Relaxed structures: AuPt on amorphous HfO2

The learned potential PET-MAD made the oxide and the electrode by melting and quenching. DFT then relaxed the atoms toward forces of 0.1 eV/Å.

A periodic stack of oxide and electrode (Au38Hf42O84Pt38), relaxed in r2SCAN:
202
Lattice="10.5 0 0 0 10.5 0 0 0 27.3732" pbc="T T T"
Hf 4.032 5.339 0.119
O 9.008 2.717 0.175
Hf 5.547 10.245 0.39
O 1.372 1.786 0.844
O 7.081 8.803 0.916
Hf 7.025 6.665 0.995
O 0.27 7.347 1.155
O 5.656 5.308 1.534
O 9.141 0.384 1.562
O 3.511 3.898 1.608
O 0.705 4.268 1.582
O 3.261 6.475 1.699
O 1.926 9.45 1.81
O 4.7 9.1 1.871
Hf 10.427 9.252 1.938
O 6.11 0.748 2.15
O 8.621 6.054 2.236
Hf 2.041 2.846 2.456
Hf 0.076 5.867 2.561
Hf 3.172 8.267 2.804
O 6.587 7.259 2.963
Hf 6.829 9.262 3.013
Hf 4.377 5.076 3.081
O 8.956 8.473 3.206
Hf 9.167 1.519 3.308
O 3.023 1.329 3.449
O 0.093 10.398 3.645
Hf 5.026 1.356 3.704
O 0.461 2.553 3.706
O 5.367 3.403 3.737
O 1.253 7.186 3.656
O 2.623 4.287 4.035
O 7.907 0.237 4.124
O 8.089 3.018 4.115
O 4.18 6.816 4.182
Hf 8.162 6.759 4.261
O 5.293 9.939 4.318
O 9.711 5.287 4.369
O 2.509 9.236 4.635
Hf 1.496 0.636 4.922
O 7.307 8.527 5.125
O 6.642 5.711 5.227
O 9.909 1.375 5.506
Hf 9.707 3.503 5.523
Hf 6.495 3.552 5.528
Hf 9.13 9.723 5.48
O 5.792 1.596 5.64
Hf 1.351 7.808 5.563
O 9.756 7.657 5.679
O 2.491 2.063 6.002
Hf 2.598 4.098 6.028
Hf 4.884 6.573 6.03
O 4.652 4.453 6.243
O 0.67 9.717 6.233
Hf 6.11 9.981 6.22
O 2.683 6.372 6.318
O 0.726 4.23 6.527
O 8.125 3.677 6.664
O 5.063 8.382 6.72
O 7.949 10.218 6.945
Au 9.325 7.188 7.886
Au 2.914 1.777 8.139
Au 1.674 9.703 8.208
Pt 2.139 6.935 8.397
Au 4.799 6.007 8.945
Pt 5.092 0.46 9.019
Au 6.104 3.18 9.054
Au 6.979 8.791 9.095
Au 2.556 4.342 9.216
Au 8.828 3.366 9.349
Pt 7.445 5.784 9.48
Pt 3.998 8.52 9.693
Au 7.651 0.902 9.791
Au 0.097 5.476 9.82
Au 0.797 2.293 9.914
Pt 10.134 10.273 10.155
Pt 2.605 0.185 10.515
Pt 9.082 7.718 10.484
Pt 1.3 8.229 10.504
Pt 3.984 2.486 10.596
Au 6.012 7.402 11.248
Pt 5.508 4.678 11.27
Au 2.86 6.134 11.357
Pt 5.396 10.042 11.451
Au 8.311 4.539 11.82
Au 9.388 1.918 11.857
Au 8.207 9.77 12.17
Au 0.624 4.179 12.423
Pt 0.185 6.938 12.507
Pt 0.841 10.195 12.55
Au 3.263 8.64 12.711
Au 3.511 1.052 12.948
Au 3.331 3.83 12.926
Pt 8.093 6.995 12.949
Au 6.36 1.037 13.442
Pt 4.806 6.255 13.392
Au 6.201 3.768 13.7
Au 6.128 8.657 13.86
Pt 1.052 1.951 14.122
Pt 2.096 6.322 14.095
Pt 9.012 0.872 14.319
Au 9.019 3.68 14.303
Pt 9.84 8.779 14.287
Pt 2.158 10.097 14.874
Pt 9.713 6.227 15.009
Au 4.084 2.514 15.296
Au 6.888 6.064 15.257
Pt 3.888 7.901 15.451
Au 4.934 10.419 15.544
Au 1.216 4.238 15.637
Pt 3.887 5.182 15.667
Pt 6.999 2.24 15.814
Au 7.643 9.605 16.011
Pt 1.228 7.909 16.088
Pt 9.658 2.271 16.489
Pt 10.366 10.157 16.473
Pt 1.833 1.606 16.756
Pt 5.633 3.959 17.32
Pt 3.042 9.709 17.418
Pt 5.057 6.748 17.483
Au 8.261 4.387 17.749
Pt 2.431 6.077 17.735
Pt 10.299 6.411 17.687
Au 7.729 7.069 17.673
Pt 4.859 1.451 17.813
Pt 3.125 3.598 18.038
Au 5.724 9.314 18.146
Au 7.593 1.654 18.37
Au 0.389 3.821 18.379
Au 8.541 9.49 18.569
Pt 0.801 8.934 18.74
Au 10.392 1.13 18.899
Pt 2.538 1.248 19.249
Au 3.47 8.011 19.449
Au 5.882 5.275 19.526
Pt 1.15 6.679 20.049
Hf 4.62 2.744 20.424
O 6.145 1.501 20.499
O 8.577 9.939 20.804
O 0.494 4.853 20.991
O 7.956 6.408 21.202
O 5.851 8.764 21.167
Hf 1.506 3.127 21.321
O 3.263 4.127 21.273
O 5.3 6.184 21.327
O 3.211 1.539 21.44
Hf 10.419 10.152 21.516
Hf 6.782 10.439 21.527
O 0.103 1.673 21.771
O 1.871 9.639 21.976
O 5.643 3.614 22.128
Hf 9.526 5.758 22.111
O 10.181 8.09 22.29
Hf 6.617 7.367 22.355
O 8.958 3.833 22.739
Hf 4.311 5.179 22.713
O 7.701 1.252 22.903
Hf 1.643 7.824 22.968
Hf 3.354 0.113 23.062
O 5.296 0.239 23.09
O 2.574 6.056 23.173
Hf 7.142 3.11 23.278
O 1.335 3.202 23.339
O 7.392 9.154 23.325
O 10.033 10.467 23.509
O 3.392 8.695 23.737
Hf 10.086 2.056 23.838
O 0.198 5.936 23.83
O 8.29 6.712 23.753
O 5.277 6.729 23.877
Hf 9.256 8.582 24.249
O 3.739 3.99 24.297
Hf 6.817 0.278 24.686
Hf 1.736 4.797 24.682
O 0.85 8.397 24.686
O 2.864 0.939 24.828
O 5.868 2.191 24.806
O 7.376 4.366 24.836
O 8.376 1.936 25.108
O 10.236 3.76 25.176
Hf 9.072 5.577 25.343
Hf 4.333 7.844 25.396
O 8.401 9.841 25.592
Hf 4.042 2.526 25.668
O 5.485 9.514 25.763
O 0.373 1.407 25.886
O 2.87 6.348 25.955
O 9.435 7.458 25.993
O 2.398 3.621 26.384
Hf 7.215 3.253 26.504
O 0.527 5.516 26.475
O 2.729 8.867 26.526
Hf 0.967 7.565 26.61
Hf 2.008 0.251 26.806
O 5.227 3.719 26.835
Hf 9.129 0.683 26.897
O 6.943 1.046 26.918
O 5.346 6.825 26.887
Hf 0.417 3.364 27.11
O 7.932 5.222 27.072
O 3.92 0.974 27.222
O 0.195 9.669 27.219

A periodic stack of oxide and electrode (Au38Hf42O84Pt38), relaxed in r2SCAN:
202
Lattice="10.5 0 0 0 10.5 0 0 0 27.2106" pbc="T T T"
O 0.463 1.259 0.074
Hf 7.448 7.079 0.13
O 6.112 9.092 0.127
Hf 7.353 0.196 0.309
Hf 4.928 3.265 0.276
O 8.723 8.74 0.42
O 4.077 1.421 0.618
O 6.749 2.104 0.658
O 0.633 5.813 0.857
Hf 2.087 7.506 0.987
O 3.318 9.205 1.165
O 9.117 3.188 1.583
O 3.422 3.729 1.642
O 9.121 0.252 1.875
O 5.758 4.281 1.921
O 6.332 7.121 1.912
Hf 5.076 8.695 1.933
O 1.9 0.895 1.959
Hf 0.032 1.718 2.044
O 3.692 6.798 2.022
O 8.834 6.843 2.106
O 6.462 10.247 2.139
Hf 9.92 4.953 2.3
Hf 7.209 3.023 2.499
Hf 9.494 8.816 2.464
Hf 3.529 1.881 2.64
O 0.86 7.843 2.561
O 0.771 3.532 2.937
Hf 4.068 5.093 3.058
O 5.507 1.85 3.304
O 8.032 4.744 3.287
Hf 7.326 6.603 3.623
O 7.98 8.735 3.783
O 7.932 1.865 4.03
O 5.188 8.978 3.986
Hf 6.602 0.203 4.14
O 0.115 1.202 4.135
O 3.142 0.704 4.239
O 3.36 3.312 4.172
O 10.336 5.644 4.224
O 2.477 5.699 4.23
O 5.608 5.659 4.345
O 10.46 9.117 4.409
Hf 1.165 7.239 4.579
Hf 1.395 3.94 4.925
O 2.508 8.632 5.111
Hf 1.48 0.033 5.257
O 8.063 6.92 5.512
Hf 9.262 1.606 5.568
O 9.868 3.493 5.595
O 5.341 0.427 5.739
O 7.941 10.484 5.705
Hf 3.89 1.938 5.847
Hf 4.329 9.082 5.843
Hf 8.996 8.744 5.903
O 1.866 2.23 5.973
Hf 9.438 5.415 6.246
O 10.489 7.357 6.212
O 4.765 3.678 6.358
Hf 5.773 5.357 6.426
O 7.564 4.644 6.503
O 5.114 7.369 6.46
O 10.373 0.126 6.576
O 1.099 5.101 6.556
O 3.009 0.048 6.684
Au 1.575 2.491 8.632
Pt 8.845 8.5 8.634
Pt 9.759 0.56 8.674
Pt 1.074 5.09 8.678
Au 6.211 7.901 8.689
Au 2.085 10.358 8.828
Au 4.934 0.003 8.908
Au 4.277 2.647 8.853
Au 3.783 5.312 8.946
Au 8.985 5.847 9.046
Au 0.853 7.815 9.01
Pt 9.479 3.176 9.056
Au 3.553 8.005 9.072
Au 6.399 5.094 9.374
Au 6.88 2.33 9.552
Pt 7.374 10.196 10.037
Au 1.452 1.39 11.101
Pt 9.119 1.486 11.084
Pt 0.448 4.143 11.12
Au 7.464 7.349 11.098
Au 2.386 6.372 11.166
Pt 9.736 9.399 11.216
Au 4.721 1.433 11.337
Au 3.206 3.743 11.322
Pt 8.236 4.17 11.302
Au 5.158 8.972 11.257
Au 2.061 9.157 11.283
Pt 10.113 6.743 11.438
Au 6.434 5.266 13.114
Au 6.507 2.639 13.244
Au 6.372 10.489 13.333
Au 3.727 7.803 13.357
Au 1.079 0.068 13.537
Pt 8.949 0.129 13.468
Au 1.292 2.715 13.531
Pt 9.153 2.74 13.474
Pt 1.241 5.328 13.494
Pt 9.097 5.389 13.549
Pt 1.092 7.925 13.544
Pt 8.95 8.013 13.546
Au 3.724 10.479 13.526
Pt 3.856 5.199 13.6
Pt 6.347 7.832 13.56
Pt 3.902 2.609 13.796
Pt 7.729 1.285 15.674
Pt 10.328 1.405 15.709
Au 7.906 3.929 15.683
Pt 5.196 6.477 15.732
Pt 7.813 6.57 15.692
Pt 10.416 6.644 15.738
Pt 5.288 3.877 15.826
Au 0.075 4.024 15.794
Au 2.545 6.547 15.831
Au 5.071 9.129 15.805
Pt 7.701 9.189 15.758
Pt 10.274 9.248 15.754
Pt 2.465 1.355 15.932
Au 2.418 9.194 15.854
Au 5.103 1.257 16.008
Pt 2.688 3.916 16.032
Pt 0.905 0.224 17.867
Pt 6.655 7.705 17.886
Pt 6.7 2.488 17.967
Pt 4.111 5.102 17.956
Pt 6.859 5.074 17.987
Pt 9.063 1.396 18.084
Au 3.846 7.912 18.111
Pt 6.343 10.302 18.116
Au 1.117 8.05 18.239
Au 9.487 3.987 18.295
Au 1.443 5.315 18.322
Au 9.03 9.241 18.344
Au 3.558 0.158 18.377
Pt 2.007 2.616 18.364
Au 9.262 6.606 18.405
Pt 5.516 6.346 19.783
O 9.01 1.569 20.097
O 6.48 10.128 20.234
O 1.487 2.57 20.409
Hf 7.965 4.976 20.552
O 4.887 2.124 20.775
Hf 7.118 1.464 20.854
Hf 3.042 1.388 21.074
O 4.537 7.671 21.171
O 4.674 5.136 21.295
O 6.969 3.496 21.353
O 9.699 4.301 21.448
O 1.832 5.796 21.451
Hf 10.354 2.158 21.587
O 7.451 6.516 21.577
O 0.795 0.333 21.655
Hf 5.362 9.433 21.743
O 3.607 10.194 21.873
O 9.846 7.439 22.175
Hf 5.092 3.498 22.328
Hf 3.418 6.458 22.338
O 8.609 1.451 22.498
Hf 0.208 5.683 22.546
O 6.213 0.718 22.594
Hf 0.271 9.247 22.701
O 3.305 2.478 22.778
O 1.872 8.059 23.02
Hf 7.939 7.332 23.362
O 6.203 8.596 23.407
O 0.632 2.553 23.47
O 3.879 4.776 23.583
O 8.926 9.21 23.669
O 6.336 3.065 24.024
O 9.057 5.595 23.983
O 6.449 5.821 24.119
Hf 7.388 1.319 24.154
O 1.382 5.248 24.151
O 3.975 7.351 24.3
Hf 2.377 3.37 24.424
O 0.676 9.998 24.58
O 8.709 2.753 24.985
Hf 7.706 4.477 25.049
Hf 2.168 8.242 25.036
O 0.152 7.428 25.136
Hf 4.755 5.615 25.275
Hf 0.025 1.775 25.382
Hf 5.444 8.844 25.353
O 6.338 0.228 25.537
O 2.217 1.607 25.488
O 7.772 7.925 25.472
Hf 9.581 9.044 25.689
O 3.565 9.582 25.693
O 8.844 0.457 25.89
O 0.641 3.639 25.922
O 3.716 3.947 25.989
Hf 0.345 5.586 26.046
O 2.364 6.635 26.341
O 6.194 4.55 26.429
O 5.488 7.06 26.454
O 8.73 5.583 26.646
O 1.178 9.021 26.963
Hf 2.401 0.353 27.142

A periodic stack of oxide and electrode (Au38Hf42O84Pt38), relaxed in r2SCAN:
202
Lattice="10.5 0 0 0 10.5 0 0 0 26.6575" pbc="T T T"
O 1.031 0.725 0.172
O 6.39 0.728 0.324
Hf 1.165 4.501 0.538
Hf 7.297 9.459 0.635
O 7.603 5.235 0.907
O 8.145 7.663 0.977
O 8.262 2.428 1.12
O 4.832 6.182 1.199
O 5.081 2.589 1.348
O 10.097 5.714 1.325
O 2.141 6.154 1.443
O 3.157 8.481 1.373
O 0.037 3.184 1.544
O 2.832 3.617 1.582
O 3.603 0.397 1.661
Hf 10.244 1.126 1.714
O 5.841 8.736 1.918
Hf 1.13 7.902 1.995
Hf 6.607 6.77 2.147
Hf 6.625 1.592 2.201
Hf 8.795 4.193 2.173
O 0.039 9.6 2.165
O 8.112 0 2.287
O 1.505 1.463 2.816
Hf 3.642 5.415 2.813
Hf 3.539 2.111 2.85
Hf 4.147 9.367 2.989
O 7.431 5.327 3.419
O 5.391 0.765 3.528
O 4.713 3.862 3.472
O 7.589 2.756 3.625
O 2.359 8.318 3.584
O 4.984 6.667 3.726
O 10.331 7.554 3.703
O 7.871 7.899 3.726
O 9.827 1.099 3.809
Hf 9.169 9.483 3.828
O 9.796 4.615 3.988
O 2.132 5.678 4.154
O 3.21 0.348 4.32
O 2.506 2.927 4.745
Hf 8.811 6.347 4.72
Hf 1.281 1.064 4.764
Hf 6.282 4.224 4.882
O 5.014 9.01 4.906
Hf 0.974 4.439 5.236
O 0.469 9.655 5.186
O 7.993 0.083 5.265
Hf 1.314 7.761 5.256
Hf 8.688 2.032 5.357
Hf 4.884 0.45 5.636
O 5.389 2.425 5.609
O 0.128 2.511 5.746
O 6.921 6.235 5.668
Hf 5.005 7.172 5.824
O 4.696 5.006 5.933
O 0.083 6.22 5.892
O 7.835 3.686 6.024
O 3.032 7.53 6.226
Hf 3.699 3.315 6.547
O 3.255 1.19 6.631
O 2.108 4.509 6.91
Pt 7.792 7.265 7.217
Pt 7.518 9.864 7.172
Pt 5.311 8.553 8.244
Pt 2.584 8.084 8.264
Pt 3.74 0.285 8.509
Pt 8.987 1.145 8.469
Pt 9.631 8.604 8.476
Au 0.976 0.074 8.622
Pt 6.215 1.132 8.564
Au 7.452 3.602 8.635
Pt 2.999 5.441 8.632
Pt 5.722 5.911 8.765
Pt 4.798 3.264 8.954
Au 10.15 3.565 8.972
Au 0.443 6.262 8.966
Au 2.203 2.665 9.304
Pt 8.317 6.034 9.448
Pt 7.524 9.647 9.824
Pt 3.893 7.148 10.464
Au 1.428 8.335 10.716
Au 4.825 9.731 10.798
Au 2.413 0.559 11.033
Au 10.359 1.546 10.97
Au 7.625 1.738 10.964
Au 6.56 7.337 11.106
Pt 9.245 8.02 11.079
Au 2.22 4.769 11.204
Pt 4.871 4.761 11.15
Au 4.823 1.934 11.399
Pt 7.478 4.425 11.416
Au 10.066 5.037 11.376
Au 7.815 10.171 12.784
Au 0.018 9.829 12.905
Au 2.838 9.233 13.047
Au 3.355 6.467 13.195
Au 0.574 7.054 13.204
Au 5.563 8.658 13.277
Pt 6.644 2.614 13.4
Pt 3.902 3.654 13.393
Au 6.065 5.605 13.449
Au 1.679 1.528 13.502
Pt 9.368 2.05 13.464
Au 8.29 7.464 13.539
Au 1.05 4.191 13.601
Pt 8.796 4.733 13.777
Au 4.268 0.933 14.213
Au 6.693 0.255 15.353
Au 1.332 8.967 15.393
Au 9.105 9.288 15.544
Pt 1.859 6.099 15.554
Au 4.084 8.783 15.553
Pt 7.964 2.756 15.693
Pt 5.299 3.123 15.673
Pt 4.527 5.811 15.666
Pt 6.692 7.926 15.721
Au 0.097 1.108 15.797
Au 2.622 3.223 15.809
Pt 9.711 6.412 15.766
Pt 7.181 5.331 15.87
Pt 10.44 3.783 16.075
Pt 0.257 8.03 17.712
Au 2.894 0.522 17.803
Au 2.862 8.368 17.941
Au 8.18 0.316 17.998
Au 5.536 0.596 17.966
Au 3.066 5.718 18.019
Pt 0.404 5.45 18.104
Pt 5.713 5.815 18.072
Au 8.183 8.146 18.125
Au 5.539 8.478 18.084
Pt 0.301 0.094 18.178
Pt 8.294 2.907 18.212
Pt 5.712 3.154 18.235
Pt 8.326 5.492 18.245
Pt 3.021 3.113 18.362
Pt 0.391 2.777 18.455
O 0.743 5.887 20.103
O 5.908 6.176 20.125
O 0.512 9.821 20.123
O 3.016 3.753 20.401
O 0.641 2.242 20.548
O 2.77 7.598 20.49
O 5.598 9.202 20.507
O 6.578 2.569 20.571
Hf 7.216 4.58 20.722
O 8.911 8.011 20.71
Hf 4.504 2.428 20.791
Hf 0.46 7.831 20.828
Hf 3.873 5.885 20.959
Hf 0.887 4.152 21.127
Hf 6.992 7.825 21.133
O 3.395 0.721 21.232
O 9.221 4.491 21.189
Hf 3.786 9.16 21.306
Hf 0.397 0.55 21.698
O 8.94 0.873 21.722
O 5.195 4.386 21.801
O 2.456 5.259 22.235
O 7.393 6.045 22.193
O 4.747 7.343 22.191
Hf 7.294 1.715 22.336
O 1.486 9.069 22.272
O 5.196 1.794 22.66
O 10.457 6.962 22.732
O 7.534 3.562 22.947
O 7.101 8.721 22.936
O 1.629 1.637 23.123
O 0.376 4.144 23.116
Hf 9.2 5.354 23.113
O 4.3 9.668 23.211
Hf 3.51 0.972 23.574
O 10.208 10.294 23.757
Hf 5.829 4.548 23.873
O 7.294 0.807 24.131
Hf 5.384 8.149 24.12
O 3.899 3.725 24.155
Hf 2.054 4.859 24.2
Hf 0.974 8.353 24.255
Hf 8.408 9.535 24.347
O 2.387 6.903 24.481
O 8.015 5.452 24.747
O 5.193 6.25 24.727
O 2.085 10.135 24.675
Hf 0.599 1.437 24.97
O 9.553 7.953 25.047
O 9.432 2.422 25.146
O 6.851 8.696 25.45
O 6.051 3.289 25.487
O 0.277 5.419 25.512
O 3.792 1.263 25.586
O 1.686 3.099 25.591
O 4.201 8.691 25.712
Hf 7.629 1.93 25.819
O 3.038 5.005 26.101
O 8.75 0.011 26.187
Hf 4.057 3.139 26.285
Hf 8.982 6.302 26.297
Hf 3.405 6.974 26.482
O 1.44 8.303 26.471
Hf 2.827 10.04 26.613

A periodic stack of oxide and electrode (Au38Hf42O84Pt38), relaxed in r2SCAN:
202
Lattice="10.5 0 0 0 10.5 0 0 0 27.0291" pbc="T T T"
O 5.429 0.3 0.061
Hf 3.774 6.972 0.233
Hf 3.73 1.808 0.274
Hf 7.735 6.907 0.403
O 1.785 1.165 0.641
O 9.413 2.542 0.865
O 4.63 5.269 0.943
O 9.55 5.771 0.874
O 7.786 10.052 0.891
O 3.464 8.885 1.007
O 1.946 6.284 1.111
O 5.749 7.537 1.1
Hf 7.359 1.592 1.241
O 7.17 5.037 1.33
O 5.514 2.661 1.371
Hf 5.476 9.547 1.614
O 1.077 9.258 1.702
O 3.055 3.32 1.944
Hf 9.559 9.148 1.939
Hf 9.106 4.217 2.033
O 3.876 0.721 2.148
O 8.037 7.74 2.288
Hf 2.295 5.091 2.691
O 6.358 0.482 2.849
O 7.879 2.73 2.807
Hf 5.816 5.482 2.822
O 0.441 3.974 2.916
Hf 2.536 9.886 2.975
O 9.341 0.177 3.106
O 3.939 6.179 3.223
Hf 4.307 2.433 3.277
O 4.627 9.168 3.471
O 8.169 5.142 3.724
O 10.069 8.024 3.673
O 1.686 0.952 3.866
O 5.706 3.807 3.966
O 6.159 6.885 4.23
Hf 8.192 7.23 4.267
Hf 0.88 2.674 4.39
O 2.8 3.646 4.439
O 1.62 6.014 4.44
O 2.409 8.58 4.564
Hf 7.606 3.151 4.805
Hf 5.848 10.358 4.832
O 4.429 1.286 4.931
O 9.519 2.179 4.902
Hf 4.279 7.58 4.881
O 7.647 9.163 4.875
Hf 9.055 0.145 5.027
Hf 0.669 7.818 5.38
O 7.227 1.251 5.459
O 9.382 6.724 5.822
O 0.613 3.918 6.032
Hf 2.439 5.019 6.05
O 10.439 9.585 5.957
O 5.065 8.978 6.089
O 4.034 6.134 6.179
O 8.111 4.175 6.4
Au 3.509 2.285 6.83
O 1.227 6.447 6.929
Hf 9.748 5.091 6.96
Au 5.301 8.752 8.441
Au 5.076 3.543 8.824
Au 2.367 3.99 8.759
Au 7.173 6.004 8.832
Pt 7.967 8.645 8.822
Au 1.784 1.327 8.937
Au 4.479 6.216 8.876
Au 4.509 0.863 8.964
Pt 1.821 6.731 9.016
Pt 2.595 9.236 8.999
Pt 10.463 9.342 9.009
Pt 7.163 0.631 9.072
Pt 7.741 3.313 9.094
Pt 9.612 1.361 9.181
Pt 9.695 6.614 9.236
Pt 10.245 3.958 9.391
Pt 5.785 7.88 10.964
Pt 5.876 5.234 11.181
Pt 3.172 7.904 11.21
Pt 3.165 0.023 11.325
Pt 8.44 0.07 11.339
Pt 5.941 2.594 11.266
Au 3.284 2.658 11.286
Au 3.249 5.278 11.335
Pt 8.392 7.975 11.299
Pt 0.56 8.069 11.272
Pt 5.79 10.474 11.29
Pt 0.566 0.191 11.377
Pt 8.479 5.314 11.387
Pt 0.623 5.447 11.398
Pt 8.547 2.682 11.546
Pt 0.686 2.803 11.626
Pt 7.044 9.198 13.388
Pt 4.421 9.343 13.425
Au 6.919 6.554 13.515
Pt 1.691 7.048 13.499
Pt 9.684 9.532 13.536
Pt 7.145 1.304 13.602
Au 4.524 1.635 13.556
Au 6.752 3.9 13.586
Au 4.283 6.666 13.641
Au 9.556 6.893 13.576
Pt 9.761 1.617 13.73
Pt 9.481 4.241 13.737
Pt 1.684 4.413 13.674
Au 1.829 9.693 13.761
Pt 1.853 1.827 13.916
Au 4.179 4.173 14.722
Au 5.722 10.395 15.603
Pt 0.512 8.095 15.747
Au 8.227 8.797 15.762
Au 8.341 2.525 15.855
Pt 2.188 5.898 15.873
Au 5.714 7.47 15.885
Au 0.624 3.587 15.983
Au 9.193 5.821 16.03
Au 10.367 0.289 16.148
Au 3.463 1.727 16.076
Au 6.575 4.695 16.148
Au 3.241 8.708 16.086
Au 7.727 0.448 17.647
Pt 9.425 7.954 17.991
Au 2.106 0.418 18.096
Au 10.217 2.332 18.122
Au 4.941 3.106 18.067
Au 4.955 5.805 18.13
Au 4.954 0.406 18.225
Pt 1.494 8.33 18.213
Au 2.271 3.113 18.342
Au 6.793 8.444 18.267
Au 7.613 3.123 18.442
Pt 2.33 5.768 18.428
Au 10.268 5.197 18.482
Au 7.654 5.853 18.486
Pt 4.124 8.34 18.606
O 9.763 0.968 19.724
O 1.108 8.618 20.225
Hf 0.834 0.1 20.677
O 2.205 5.624 20.735
Hf 8.014 1.004 20.837
O 7.972 3.107 20.782
O 4.443 8.027 20.751
O 5.918 1.064 20.912
O 6.213 5.403 21.021
Hf 4.35 5.962 21.104
Hf 0.576 6.823 21.051
O 7.085 9.445 21.133
O 9.055 7.032 21.237
O 3.788 3.854 21.267
O 3.456 0.557 21.56
Hf 8.075 4.99 21.649
O 9.527 10.039 21.607
Hf 1.732 3.722 21.753
Hf 5.092 9.675 21.782
O 0.717 1.971 21.881
O 10.356 4.819 21.856
Hf 4.789 2.281 22.041
Hf 8.175 8.445 22.448
O 1.248 10.123 22.643
O 8.233 1.295 22.809
O 1.309 7.3 22.758
O 4.225 6.357 23.081
O 7.466 6.577 23.082
O 3.114 2.518 23.348
O 5.95 3.146 23.341
Hf 10.141 0.627 23.398
O 6.191 8.739 23.432
O 5.024 0.629 23.529
O 8.308 4.117 23.472
O 3.616 9.098 23.469
Hf 2.783 0.48 23.632
O 1.658 4.462 23.59
Hf 10.162 4.537 24.136
Hf 2.711 7.408 24.095
O 9.218 9.38 24.056
Hf 7.46 2.374 24.358
Hf 6.085 6.746 24.504
O 9.674 2.303 24.713
O 10.076 6.356 24.746
O 1.107 0.694 24.931
Hf 3.306 4.02 24.863
Hf 5.349 9.876 25.106
O 7.191 0.415 25.154
O 4.965 5.184 25.228
O 4.497 7.861 25.527
O 2.564 5.877 25.632
O 3.407 0.126 25.702
O 1.605 8.118 25.786
O 7.033 8.236 25.841
O 4.712 2.826 25.859
O 7.219 5.683 25.896
Hf 8.537 9.618 25.938
O 0.199 4.292 26.094
O 2.302 2.976 26.182
O 7.324 2.746 26.415
Hf 0.361 2.219 26.482
Hf 0.48 6.335 26.517
O 10.135 0.041 26.811
Hf 5.953 4.215 26.759
Hf 1.645 9.882 26.75
O 9.467 8.031 27.013
